Relaxed structures from a DFT study of these cases:
- a 2-atom Ir cluster on α-cristobalite SiO2(101) with 4.9 Si-CH3 per nm²
- a single Ir adatom on α-cristobalite SiO2(101) with 4.9 Si-CH3 per nm²
- a 3-atom Ir cluster on α-cristobalite SiO2(101) with 4.9 Si-CH3 per nm²
- a 4-atom Ir cluster on α-cristobalite SiO2(101) with 4.9 Si-CH3 per nm²
- a 5-atom Ir cluster on α-cristobalite SiO2(101) with 4.9 Si-CH3 per nm²
- a 6-atom Ir cluster on α-cristobalite SiO2(101) with 4.9 Si-CH3 per nm²

They can include metastable forms and reference structures, such as a clean host or a free molecule. Learned potentials proposed many of the starting structures, and made any amorphous part.

A slab (C8H32Ir6O56Si32, net moment 6 μB), relaxed in r2SCAN+rVV10 with the first 40 atoms held:
134
Lattice="12.8567 0 0 -2.0524 12.6918 0 0 0 27.8" pbc="T T F"
H 7.08 2.814 2
H 3.353 5.987 2
H -0.375 9.16 2
H 8.755 12.333 2
H 1.73 0.184 2.474
H 10.859 3.357 2.474
H 7.132 6.53 2.474
H 3.405 9.703 2.474
O 5.86 1.102 3.332
O 2.133 4.275 3.332
O 11.262 7.448 3.332
O 7.535 10.621 3.332
Si 6.589 2.542 3.355
Si 2.862 5.715 3.355
Si -0.866 8.888 3.355
Si 8.264 12.061 3.355
Si 2.254 0.294 3.843
O 9.266 0.518 3.774
Si 11.383 3.467 3.843
O 5.539 3.691 3.774
Si 7.656 6.64 3.843
O 1.812 6.864 3.774
Si 3.929 9.813 3.843
O 10.942 10.037 3.774
O 0 2.816 3.898
O 9.129 5.989 3.898
O 5.402 9.162 3.898
O 1.675 12.335 3.898
Si 5.232 0.017 4.345
O 2.383 1.84 4.29
Si 1.505 3.19 4.345
O 11.512 5.013 4.29
Si 10.634 6.363 4.345
O 7.785 8.186 4.29
Si 6.907 9.536 4.345
O 4.058 11.359 4.29
O 7.806 2.577 4.414
O 4.078 5.75 4.414
O 0.351 8.923 4.414
O 9.48 12.096 4.414
Si 9.103 1.721 4.842
Si 5.375 4.892 4.837
Si 10.777 11.239 4.839
O 10.408 2.674 4.864
O 6.68 5.846 4.866
Si 1.645 8.065 4.851
O 2.956 9.01 4.868
O -0.776 12.193 4.863
O 5.269 0.661 5.831
O 1.591 3.775 5.841
O 10.664 6.985 5.836
O 6.959 10.172 5.835
O 8.891 1.135 6.325
O 5.154 4.297 6.317
O 10.57 10.627 6.312
O 1.429 7.5 6.361
Si 4.741 0.382 7.332
Si 1.06 3.594 7.348
O 5.674 8.46 7.297
Si 6.421 9.898 7.331
O 1.941 11.642 7.309
Si 10.17 6.762 7.353
O 0.213 2.232 7.488
O 9.454 5.323 7.465
O 0.114 4.872 7.629
O 11.013 0.619 7.809
Si 9.544 1.286 7.794
O 3.71 1.538 7.797
O 7.311 3.806 7.761
Si 5.832 4.445 7.772
O 3.54 6.985 7.849
Si 2.089 7.684 7.82
O 9.145 7.931 7.771
O -0.18 10.144 7.835
Si -1.637 10.837 7.776
O 5.374 11.039 7.778
O -1.46 12.406 8.121
O 9.697 2.837 8.237
O 5.963 6.007 8.196
Si 5.061 7.343 8.287
O 2.22 9.225 8.269
O 5.963 0.403 8.392
Si 12.489 1.003 8.374
O 2.276 3.625 8.412
Si 8.773 4.168 8.378
O 11.432 6.857 8.367
O 7.611 9.908 8.425
Si 1.299 10.579 8.358
O 8.576 0.522 8.83
O 4.894 3.689 8.836
Si -0.188 5.917 8.822
O 10.223 10.143 8.838
Si 3.569 2.748 8.881
O 1.144 6.919 8.949
Si 8.965 9.12 8.87
Si 5.218 12.249 8.862
C 5.033 7.998 10.019
H 4.371 8.89 9.966
C 1.218 11.283 10.049
H 11.598 4.183 10.075
C 8.593 4.672 10.142
H 0.466 12.075 10.054
C 12.403 1.37 10.179
H 7.766 5.38 10.24
H 11.522 1.967 10.417
C -0.571 4.987 10.355
H 6.01 8.304 10.391
H 2.165 11.711 10.381
H 0.421 1.906 10.548
H 9.487 5.142 10.55
C 3.386 2.191 10.621
C 8.842 8.473 10.588
C 5.051 11.657 10.594
H 12.325 0.43 10.731
H 4.657 7.134 10.67
H 8.137 7.648 10.682
H 2.55 1.509 10.771
H 8.356 3.802 10.758
H 0.328 4.541 10.786
H 0.923 10.521 10.779
H 4.208 10.983 10.762
H 4.294 1.681 10.95
H 9.824 8.111 10.905
H 5.96 11.133 10.896
H 11.812 5.599 11.124
Ir 1.245 7.743 11.074
H 3.238 3.06 11.267
H 8.545 9.261 11.284
H 4.926 12.508 11.269
Ir 3.527 8.224 11.816
Ir 0.445 8.832 13.049
Ir 0.952 6.451 13.146
Ir 2.613 9.297 13.772
Ir 3.087 6.915 13.851

A slab (C8H32Ir6O56Si32, net moment 6 μB), relaxed in r2SCAN+rVV10 with the first 40 atoms held:
134
Lattice="12.8567 0 0 -2.0524 12.6918 0 0 0 27.8" pbc="T T F"
H 7.08 2.814 2
H 3.353 5.987 2
H -0.375 9.16 2
H 8.755 12.333 2
H 1.73 0.184 2.474
H 10.859 3.357 2.474
H 7.132 6.53 2.474
H 3.405 9.703 2.474
O 5.86 1.102 3.332
O 2.133 4.275 3.332
O 11.262 7.448 3.332
O 7.535 10.621 3.332
Si 6.589 2.542 3.355
Si 2.862 5.715 3.355
Si -0.866 8.888 3.355
Si 8.264 12.061 3.355
Si 2.254 0.294 3.843
O 9.266 0.518 3.774
Si 11.383 3.467 3.843
O 5.539 3.691 3.774
Si 7.656 6.64 3.843
O 1.812 6.864 3.774
Si 3.929 9.813 3.843
O 10.942 10.037 3.774
O 0 2.816 3.898
O 9.129 5.989 3.898
O 5.402 9.162 3.898
O 1.675 12.335 3.898
Si 5.232 0.017 4.345
O 2.383 1.84 4.29
Si 1.505 3.19 4.345
O 11.512 5.013 4.29
Si 10.634 6.363 4.345
O 7.785 8.186 4.29
Si 6.907 9.536 4.345
O 4.058 11.359 4.29
O 7.806 2.577 4.414
O 4.078 5.75 4.414
O 0.351 8.923 4.414
O 9.48 12.096 4.414
Si 5.375 4.894 4.84
Si 1.648 8.066 4.844
Si 10.777 11.238 4.84
Si 9.103 1.718 4.852
O 10.409 2.67 4.868
O 6.68 5.847 4.864
O 2.953 9.021 4.864
O -0.774 12.19 4.865
O 5.251 0.639 5.835
O 1.564 3.84 5.827
O 10.663 6.989 5.837
O 6.973 10.139 5.84
O 5.165 4.288 6.316
O 1.441 7.48 6.33
O 10.549 10.639 6.315
O 8.917 1.141 6.359
Si 4.726 0.412 7.34
O 0.256 2.132 7.273
Si 1.008 3.565 7.315
Si 10.124 6.744 7.34
Si 6.435 9.922 7.341
O 9.358 5.321 7.369
O 5.614 8.54 7.435
O 1.96 11.665 7.45
O -0.034 4.717 7.75
O 5.442 11.161 7.666
Si 9.566 1.333 7.826
O 3.704 1.582 7.756
O 7.259 3.786 7.85
Si 5.804 4.482 7.785
O 3.543 6.962 7.847
Si 2.076 7.634 7.806
O 9.108 7.923 7.767
O -0.173 10.131 7.78
Si -1.641 10.803 7.775
O 11.023 0.66 7.914
O 5.977 6.046 8.162
O 2.23 9.188 8.245
O -1.471 12.364 8.17
Si 12.558 1.024 8.319
O 9.671 2.879 8.267
O 5.985 0.505 8.362
O 2.197 3.581 8.416
Si 8.736 4.218 8.381
O 11.346 6.763 8.401
Si 5.031 7.351 8.375
O 7.633 9.966 8.421
Si 1.291 10.511 8.377
O 4.81 3.774 8.838
O 1.1 6.877 8.843
O 10.258 10.073 8.841
Si 5.185 12.277 8.796
O 8.566 0.568 8.907
Si 3.536 2.77 8.859
Si -0.203 5.907 8.851
Si 8.95 9.111 8.875
C -0.126 1.685 10.037
C 8.65 4.823 10.116
C 1.124 11.028 10.139
H 0.728 2.352 10.165
H 7.793 5.491 10.226
C 4.978 7.811 10.162
H 0.285 11.719 10.243
H 11.839 2.24 10.34
H 4.212 10.573 10.283
H 9.542 5.372 10.417
H 4.064 8.365 10.387
C 4.81 11.478 10.42
H 5.828 8.418 10.476
H 2.012 11.522 10.534
C 3.421 2.115 10.575
H 11.645 4.534 10.643
C -0.405 5.264 10.563
C 8.762 8.49 10.589
H 0.082 0.834 10.745
H 2.703 1.302 10.679
H 7.98 7.737 10.685
H 8.522 3.987 10.813
H 4.967 6.907 10.776
H 0.913 10.159 10.767
H 4.403 1.739 10.875
H 0.517 4.785 10.9
H 9.699 8.053 10.94
H 5.774 11.041 10.904
Ir 9.235 1.172 11.016
H 4.207 12.15 11.053
H 3.148 2.903 11.279
H -0.623 6.082 11.253
H 8.512 9.328 11.252
Ir 11.363 0.253 11.888
Ir 6.05 12.199 12.345
Ir 10.142 2.079 13.025
Ir 8.22 11.394 13.192
Ir 9.045 0.474 14.327

A slab (C8H32Ir6O56Si32, net moment 6 μB), relaxed in r2SCAN+rVV10 with the first 40 atoms held:
134
Lattice="12.8567 0 0 -2.0524 12.6918 0 0 0 27.8" pbc="T T F"
H 7.08 2.814 2
H 3.353 5.987 2
H -0.375 9.16 2
H 8.755 12.333 2
H 1.73 0.184 2.474
H 10.859 3.357 2.474
H 7.132 6.53 2.474
H 3.405 9.703 2.474
O 5.86 1.102 3.332
O 2.133 4.275 3.332
O 11.262 7.448 3.332
O 7.535 10.621 3.332
Si 6.589 2.542 3.355
Si 2.862 5.715 3.355
Si -0.866 8.888 3.355
Si 8.264 12.061 3.355
Si 2.254 0.294 3.843
O 9.266 0.518 3.774
Si 11.383 3.467 3.843
O 5.539 3.691 3.774
Si 7.656 6.64 3.843
O 1.812 6.864 3.774
Si 3.929 9.813 3.843
O 10.942 10.037 3.774
O 0 2.816 3.898
O 9.129 5.989 3.898
O 5.402 9.162 3.898
O 1.675 12.335 3.898
Si 5.232 0.017 4.345
O 2.383 1.84 4.29
Si 1.505 3.19 4.345
O 11.512 5.013 4.29
Si 10.634 6.363 4.345
O 7.785 8.186 4.29
Si 6.907 9.536 4.345
O 4.058 11.359 4.29
O 7.806 2.577 4.414
O 4.078 5.75 4.414
O 0.351 8.923 4.414
O 9.48 12.096 4.414
Si 5.375 4.894 4.838
Si 1.648 8.066 4.843
Si 10.777 11.237 4.839
Si 9.103 1.719 4.85
O 10.409 2.67 4.867
O 6.679 5.846 4.864
O 2.954 9.02 4.864
O -0.774 12.191 4.865
O 5.261 0.64 5.837
O 1.56 3.823 5.835
O 10.659 7.002 5.834
O 6.982 10.131 5.84
O 5.159 4.284 6.311
O 1.433 7.48 6.328
O 10.552 10.632 6.313
O 8.914 1.147 6.359
Si 4.718 0.403 7.336
O 0.235 2.137 7.309
Si 1.005 3.56 7.327
O 9.367 5.32 7.343
Si 10.126 6.746 7.338
Si 6.436 9.929 7.339
O 1.935 11.661 7.406
O 5.604 8.556 7.452
O 5.461 11.189 7.632
O -0.026 4.726 7.746
Si 9.551 1.344 7.829
O 3.703 1.579 7.755
O 7.26 3.791 7.835
Si 5.801 4.484 7.777
O 3.539 6.961 7.833
Si 2.074 7.637 7.801
O 9.103 7.912 7.792
O -0.177 10.124 7.797
Si -1.642 10.799 7.774
O 10.999 0.652 7.93
O 5.974 6.05 8.144
O 2.234 9.191 8.234
O -1.481 12.362 8.162
Si 12.537 1.012 8.334
O 9.67 2.891 8.266
O 5.951 0.463 8.392
O 2.194 3.571 8.427
Si 8.734 4.231 8.365
O 11.347 6.763 8.4
Si 5.024 7.35 8.371
O 7.633 9.97 8.422
Si 1.296 10.514 8.364
O 4.811 3.775 8.832
Si -0.199 5.912 8.849
O 1.101 6.887 8.845
O 10.255 10.074 8.842
Si 5.186 12.269 8.794
O 8.53 0.61 8.908
Si 3.541 2.765 8.862
Si 8.946 9.115 8.883
C -0.18 1.61 10.076
C 8.623 4.891 10.077
H 7.889 5.7 10.087
C 1.172 11.061 10.12
C 4.956 7.775 10.166
H 0.338 11.757 10.23
H 0.733 2.169 10.279
H 11.833 2.251 10.34
H 4.227 10.563 10.297
H 9.569 5.291 10.444
H 4.042 8.326 10.394
C 4.924 11.397 10.393
H 5.802 8.378 10.498
H 2.071 11.563 10.481
C 3.445 2.116 10.58
H 11.65 4.53 10.635
C -0.395 5.257 10.558
C 8.762 8.547 10.619
H 2.721 1.311 10.703
H 12.721 0.714 10.751
H 8.297 4.118 10.78
H 4.942 6.858 10.759
H 7.93 7.86 10.766
H 0.975 10.206 10.771
H 5.868 10.992 10.784
H 4.428 1.731 10.867
H 0.526 4.766 10.88
Ir 9.096 1.347 11.013
H 9.675 8.05 10.955
H 4.403 12.086 11.133
H 3.192 2.912 11.284
H -0.602 6.068 11.259
H 8.601 9.42 11.262
Ir 11.106 0.311 11.99
Ir 5.721 12.649 12.465
Ir 10.072 2.334 12.957
Ir 7.796 11.673 13.382
Ir 8.794 0.959 14.363

A slab (C8H32Ir6O56Si32, net moment 2 μB), relaxed in r2SCAN+rVV10 with the first 40 atoms held:
134
Lattice="12.8567 0 0 -2.0524 12.6918 0 0 0 27.8" pbc="T T F"
H 7.08 2.814 2
H 3.353 5.987 2
H -0.375 9.16 2
H 8.755 12.333 2
H 1.73 0.184 2.474
H 10.859 3.357 2.474
H 7.132 6.53 2.474
H 3.405 9.703 2.474
O 5.86 1.102 3.332
O 2.133 4.275 3.332
O 11.262 7.448 3.332
O 7.535 10.621 3.332
Si 6.589 2.542 3.355
Si 2.862 5.715 3.355
Si -0.866 8.888 3.355
Si 8.264 12.061 3.355
Si 2.254 0.294 3.843
O 9.266 0.518 3.774
Si 11.383 3.467 3.843
O 5.539 3.691 3.774
Si 7.656 6.64 3.843
O 1.812 6.864 3.774
Si 3.929 9.813 3.843
O 10.942 10.037 3.774
O 0 2.816 3.898
O 9.129 5.989 3.898
O 5.402 9.162 3.898
O 1.675 12.335 3.898
Si 5.232 0.017 4.345
O 2.383 1.84 4.29
Si 1.505 3.19 4.345
O 11.512 5.013 4.29
Si 10.634 6.363 4.345
O 7.785 8.186 4.29
Si 6.907 9.536 4.345
O 4.058 11.359 4.29
O 7.806 2.577 4.414
O 4.078 5.75 4.414
O 0.351 8.923 4.414
O 9.48 12.096 4.414
Si 9.104 1.722 4.837
Si 5.376 4.892 4.846
Si 1.648 8.066 4.841
Si 10.778 11.238 4.842
O 10.409 2.671 4.867
O 6.679 5.849 4.864
O 2.953 9.019 4.865
O -0.774 12.191 4.865
O 5.289 0.621 5.843
O 1.543 3.815 5.835
O 10.68 6.999 5.833
O 6.932 10.143 5.85
O 8.896 1.131 6.327
O 5.187 4.292 6.329
O 1.436 7.464 6.318
O 10.558 10.637 6.319
Si 4.71 0.384 7.328
Si 1.013 3.565 7.338
O 9.378 5.306 7.322
Si 10.141 6.73 7.33
O 0.265 2.134 7.377
O 5.639 8.487 7.427
Si 6.418 9.895 7.359
O 1.9 11.656 7.385
O 3.701 1.582 7.691
O -0.022 4.733 7.748
O 11.018 0.61 7.826
Si 9.579 1.324 7.772
Si 5.817 4.443 7.81
O 3.539 6.941 7.832
Si 2.079 7.63 7.788
O 9.109 7.896 7.762
O -0.185 10.102 7.813
Si -1.642 10.797 7.785
O 5.406 11.089 7.787
O 7.29 3.778 7.864
O 9.725 2.869 8.204
O 5.959 6.004 8.224
O 2.249 9.188 8.195
O -1.474 12.352 8.194
Si 8.785 4.194 8.345
Si 1.298 10.498 8.349
O 5.922 0.395 8.417
Si 12.518 0.992 8.356
O 2.231 3.619 8.399
O 11.344 6.753 8.411
Si 5.022 7.321 8.372
O 7.633 9.935 8.425
O 8.577 0.593 8.842
Si 3.522 2.731 8.841
O 4.841 3.682 8.84
O 1.099 6.905 8.841
O 10.245 10.063 8.844
Si 5.213 12.3 8.84
Si -0.188 5.914 8.855
Si 8.953 9.083 8.863
C 12.43 1.534 10.112
C 8.754 4.851 10.074
C 4.928 7.831 10.147
C 1.211 11.008 10.118
H 7.814 5.41 10.193
H 11.494 2.071 10.279
H 9.588 5.535 10.284
H 4.124 8.551 10.317
H 0.464 11.792 10.254
H 0.384 2.207 10.392
H 3.918 1.064 10.493
C 3.303 1.973 10.495
H 5.86 8.249 10.529
H 2.16 11.39 10.496
C -0.351 5.264 10.565
C 8.777 8.451 10.582
C 5.204 11.694 10.605
H 2.277 1.657 10.688
H 11.715 4.517 10.651
H 4.705 6.926 10.742
H 8.003 7.688 10.674
H 0.921 10.154 10.734
H 5.972 10.912 10.651
H 12.443 0.679 10.791
H 0.588 4.798 10.874
H 9.719 8.008 10.911
H 4.248 11.276 10.915
Ir 7.686 1.326 11.042
H -0.567 6.071 11.269
H 8.54 9.267 11.269
Ir 8.789 3.371 11.446
H 10.359 3.121 11.479
H 5.57 12.295 11.559
Ir 4.164 3.111 11.99
Ir 5.25 5.171 12.311
Ir 6.083 1.986 12.64
H 2.837 2.916 12.809
Ir 7.15 4.049 12.993

A slab (C8H32Ir6O56Si32, net moment 6 μB), relaxed in PBEsol with the first 40 atoms held:
134
Lattice="12.8567 0 0 -2.0524 12.6918 0 0 0 27.8" pbc="T T F"
H 7.08 2.814 2
H 3.353 5.987 2
H -0.375 9.16 2
H 8.755 12.333 2
H 1.73 0.184 2.474
H 10.859 3.357 2.474
H 7.132 6.53 2.474
H 3.405 9.703 2.474
O 5.86 1.102 3.332
O 2.133 4.275 3.332
O 11.262 7.448 3.332
O 7.535 10.621 3.332
Si 6.589 2.542 3.355
Si 2.862 5.715 3.355
Si -0.866 8.888 3.355
Si 8.264 12.061 3.355
Si 2.254 0.294 3.843
O 9.266 0.518 3.774
Si 11.383 3.467 3.843
O 5.539 3.691 3.774
Si 7.656 6.64 3.843
O 1.812 6.864 3.774
Si 3.929 9.813 3.843
O 10.942 10.037 3.774
O 0 2.816 3.898
O 9.129 5.989 3.898
O 5.402 9.162 3.898
O 1.675 12.335 3.898
Si 5.232 0.017 4.345
O 2.383 1.84 4.29
Si 1.505 3.19 4.345
O 11.512 5.013 4.29
Si 10.634 6.363 4.345
O 7.785 8.186 4.29
Si 6.907 9.536 4.345
O 4.058 11.359 4.29
O 7.806 2.577 4.414
O 4.078 5.75 4.414
O 0.351 8.923 4.414
O 9.48 12.096 4.414
Si 9.106 1.718 4.862
O 10.415 2.671 4.884
Si 5.378 4.893 4.852
O 6.686 5.849 4.881
Si 1.651 8.065 4.856
O 2.96 9.022 4.881
Si 10.78 11.237 4.852
O -0.767 12.193 4.882
O 5.253 0.632 5.849
O 1.563 3.825 5.843
O 10.663 6.984 5.849
O 6.967 10.132 5.853
O 5.165 4.293 6.338
O 1.44 7.483 6.35
O 10.552 10.643 6.337
O 8.915 1.141 6.378
O 0.251 2.123 7.322
Si 1.01 3.558 7.342
Si 4.731 0.404 7.364
O 9.353 5.318 7.394
Si 10.129 6.741 7.363
Si 6.441 9.916 7.366
O 5.615 8.533 7.475
O 1.961 11.655 7.479
O 5.445 11.16 7.7
Si 9.572 1.337 7.849
O 3.702 1.578 7.782
Si 5.807 4.481 7.816
O -0.035 4.718 7.769
Si 2.081 7.633 7.833
O 9.108 7.922 7.795
O -0.166 10.115 7.814
Si -1.634 10.801 7.805
O 11.022 0.637 7.938
O 7.262 3.771 7.881
O 3.547 6.944 7.872
O 5.993 6.043 8.217
O -1.454 12.363 8.221
O 9.693 2.885 8.296
O 2.249 9.185 8.291
O 5.985 0.503 8.402
Si 12.552 1.015 8.375
Si 8.737 4.219 8.424
O 11.349 6.766 8.435
Si 5.03 7.346 8.425
Si 1.296 10.506 8.425
O 2.196 3.583 8.456
O 7.643 9.973 8.45
Si 5.184 12.267 8.848
O 8.562 0.583 8.944
Si 3.538 2.761 8.899
O 4.814 3.771 8.88
Si -0.198 5.902 8.886
O 1.108 6.879 8.884
Si 8.956 9.107 8.916
O 10.27 10.071 8.885
C -0.156 1.651 10.109
C 8.662 4.799 10.169
C 4.957 7.798 10.215
C 1.139 11.018 10.191
H 0.684 2.347 10.265
H 7.812 5.487 10.297
H 4.244 10.547 10.333
H 0.331 11.76 10.294
H 11.774 2.176 10.422
H 4.069 8.417 10.418
H 9.578 5.326 10.475
C 4.829 11.473 10.485
C 3.412 2.121 10.623
C -0.389 5.266 10.606
H 5.848 8.347 10.559
C 8.764 8.509 10.643
H 2.062 11.46 10.595
H 2.676 1.313 10.733
H 11.644 4.542 10.701
H 0.097 0.763 10.801
H 8.525 3.936 10.85
H 4.866 6.884 10.823
H 7.967 7.759 10.75
H 0.873 10.149 10.812
H 4.395 1.733 10.933
H 0.539 4.771 10.931
Ir 9.231 1.155 10.99
H 9.705 8.062 10.998
H 5.834 10.911 10.958
H 4.193 12.132 11.128
H 3.145 2.929 11.321
H -0.584 6.098 11.3
H 8.521 9.37 11.303
Ir 11.389 0.326 11.862
Ir 6.114 12.075 12.235
Ir 10.058 2.04 13.046
Ir 8.309 11.367 13.111
Ir 9.033 0.336 14.276

A slab (C8H32Ir6O56Si32, net moment 6 μB), relaxed in rev-vdW-DF2 with the first 40 atoms held:
134
Lattice="12.8567 0 0 -2.0524 12.6918 0 0 0 27.8" pbc="T T F"
H 7.08 2.814 2
H 3.353 5.987 2
H -0.375 9.16 2
H 8.755 12.333 2
H 1.73 0.184 2.474
H 10.859 3.357 2.474
H 7.132 6.53 2.474
H 3.405 9.703 2.474
O 5.86 1.102 3.332
O 2.133 4.275 3.332
O 11.262 7.448 3.332
O 7.535 10.621 3.332
Si 6.589 2.542 3.355
Si 2.862 5.715 3.355
Si -0.866 8.888 3.355
Si 8.264 12.061 3.355
Si 2.254 0.294 3.843
O 9.266 0.518 3.774
Si 11.383 3.467 3.843
O 5.539 3.691 3.774
Si 7.656 6.64 3.843
O 1.812 6.864 3.774
Si 3.929 9.813 3.843
O 10.942 10.037 3.774
O 0 2.816 3.898
O 9.129 5.989 3.898
O 5.402 9.162 3.898
O 1.675 12.335 3.898
Si 5.232 0.017 4.345
O 2.383 1.84 4.29
Si 1.505 3.19 4.345
O 11.512 5.013 4.29
Si 10.634 6.363 4.345
O 7.785 8.186 4.29
Si 6.907 9.536 4.345
O 4.058 11.359 4.29
O 7.806 2.577 4.414
O 4.078 5.75 4.414
O 0.351 8.923 4.414
O 9.48 12.096 4.414
Si 9.104 1.714 4.872
O 10.416 2.671 4.894
Si 5.376 4.89 4.858
O 6.687 5.848 4.891
Si 1.649 8.063 4.862
O 2.961 9.022 4.891
Si 10.778 11.235 4.858
O -0.765 12.191 4.891
O 5.249 0.645 5.847
O 1.564 3.842 5.841
O 10.663 6.992 5.85
O 6.981 10.142 5.851
O 5.156 4.271 6.338
O 10.536 10.628 6.339
O 8.908 1.125 6.388
O 1.43 7.468 6.353
O 0.246 2.124 7.3
Si 0.998 3.568 7.338
Si 4.717 0.42 7.361
O 9.36 5.309 7.398
Si 10.118 6.747 7.363
Si 6.432 9.925 7.358
O 5.611 8.533 7.461
O 1.96 11.66 7.487
O 5.42 11.169 7.664
O 3.677 1.589 7.774
Si 5.814 4.464 7.812
O -0.059 4.723 7.768
Si 2.087 7.619 7.834
O 9.082 7.925 7.786
O -0.166 10.09 7.793
Si -1.634 10.788 7.803
O 11.027 0.607 7.946
Si 9.574 1.31 7.862
O 7.269 3.742 7.87
O 3.553 6.921 7.861
O 6.016 6.034 8.19
O -1.435 12.354 8.207
O 9.704 2.861 8.308
O 2.264 9.179 8.281
O 5.98 0.535 8.394
Si 12.565 1.009 8.364
Si 8.744 4.197 8.422
O 11.337 6.787 8.444
Si 5.041 7.332 8.409
Si 1.293 10.493 8.417
O 2.182 3.6 8.462
O 7.622 9.988 8.463
Si 5.166 12.27 8.826
Si 3.525 2.771 8.903
O 4.814 3.774 8.887
Si -0.212 5.91 8.892
O 1.109 6.876 8.893
Si 8.939 9.11 8.917
O 10.263 10.07 8.892
O 8.57 0.549 8.969
C -0.147 1.659 10.096
H 0.723 2.311 10.244
C 8.64 4.779 10.173
C 4.966 7.763 10.211
H 4.128 10.539 10.247
C 1.087 10.983 10.193
H 7.781 5.457 10.288
H 0.251 11.691 10.29
H 11.812 2.222 10.382
H 4.064 8.352 10.433
C 4.752 11.428 10.429
H 9.542 5.317 10.496
C 3.417 2.106 10.625
C -0.404 5.27 10.616
H 5.84 8.329 10.561
C 8.754 8.484 10.641
H 1.977 11.45 10.633
H 2.704 1.278 10.727
H 11.643 4.534 10.708
H 7.976 7.715 10.736
H -0.004 0.786 10.793
H 4.905 6.837 10.803
H 0.839 10.092 10.792
H 4.412 1.741 10.926
H 8.498 3.92 10.851
H 0.531 4.794 10.948
H 5.701 10.921 10.906
H 9.705 8.056 10.99
Ir 9.23 1.036 11.115
H 4.148 12.098 11.082
H 3.131 2.897 11.335
H -0.618 6.102 11.304
H 8.492 9.326 11.309
Ir 11.306 0.115 12.12
Ir 5.957 12.039 12.369
Ir 10.017 1.932 13.204
Ir 8.086 11.228 13.353
Ir 8.838 0.305 14.437
